Relaxed structures: InAs/In0.125Al0.875Sb on In0.875Al0.125As(001)

Each layer is strained to the substrate's lattice, and an alloy is one quasirandom cell.

A superlattice of the two layers (Al20As24In28Sb24), relaxed in r2SCAN:
96
Lattice="8.5334 0 0 0 8.5334 0 0 0 37.5576" pbc="T T T"
In 0.012 4.292 0.773
In 4.256 4.291 0.811
In 0.011 8.507 0.765
In 4.256 8.506 0.773
As 2.124 4.286 2.338
As 6.41 4.272 2.311
As 2.131 8.513 2.322
As 6.403 8.527 2.295
In 2.13 2.129 3.844
In 6.403 2.13 3.839
In 2.13 6.403 3.88
In 6.403 6.403 3.852
As 4.268 2.132 5.377
As 8.532 2.131 5.381
As 4.274 6.401 5.394
As 8.526 6.402 5.399
In 4.269 0.004 6.921
In 8.531 0.004 6.923
In 4.269 4.263 6.921
In 8.531 4.263 6.922
As 2.132 0.001 8.453
As 6.401 0.002 8.455
As 2.133 4.265 8.457
As 6.4 4.265 8.459
In 2.13 2.13 9.991
In 6.402 2.13 9.99
In 2.13 6.403 9.99
In 6.402 6.403 9.989
As 4.268 2.123 11.517
As 8.531 2.13 11.531
As 4.268 6.41 11.52
As 8.532 6.404 11.534
In 4.27 4.264 13.029
In 4.27 0.002 13.069
In 8.53 0.002 13.076
In 8.529 4.264 13.063
As 2.136 0.009 14.606
As 6.396 0.002 14.623
As 2.152 4.258 14.566
As 6.38 4.265 14.583
In 2.154 2.152 16.133
In 6.378 2.151 16.143
In 2.153 6.382 16.099
In 6.377 6.382 16.136
As 0.004 2.231 17.65
As 0.019 6.304 17.619
As 4.261 2.136 17.738
As 4.243 6.398 17.708
Al 0.022 4.28 19.028
Al 4.247 4.28 19.043
Al 4.243 8.521 19.034
In 0.023 8.523 19.058
Sb 2.13 4.268 20.649
Sb 6.406 4.352 20.562
Sb 2.227 0.003 20.738
Sb 6.307 8.448 20.65
Al 2.146 2.157 22.26
In 6.39 2.159 22.253
Al 2.145 6.38 22.259
Al 6.388 6.376 22.254
Sb 4.269 6.387 23.843
Sb 8.532 6.398 23.824
Sb 0.082 2.135 23.902
Sb 4.186 2.143 23.922
Al 0.011 4.284 25.435
Al 4.258 4.284 25.437
Al 0.01 8.515 25.432
Al 4.257 8.514 25.434
Sb 2.143 4.278 27.003
Sb 6.391 4.268 26.989
Sb 2.134 8.523 27.017
Sb 6.399 8.532 27.003
Al 2.15 2.143 28.57
Al 6.383 2.143 28.572
Al 2.15 6.392 28.571
Al 6.382 6.391 28.572
Sb 0.002 2.214 30.103
Sb 0.008 6.32 30.087
Sb 4.264 2.132 30.18
Sb 4.255 6.402 30.164
Al 0.02 4.278 31.746
Al 4.25 4.277 31.745
In 0.022 8.525 31.757
Al 4.246 8.524 31.75
Sb 6.402 4.348 33.274
Sb 2.222 0.003 33.446
Sb 2.135 4.268 33.355
Sb 6.312 8.449 33.364
Al 2.15 2.158 34.974
In 6.387 2.158 34.977
Al 2.148 6.379 34.972
Al 6.386 6.373 34.969
Sb 4.27 6.376 36.54
Sb 8.531 6.395 36.507
Sb 0.089 2.137 36.598
Sb 4.18 2.153 36.631
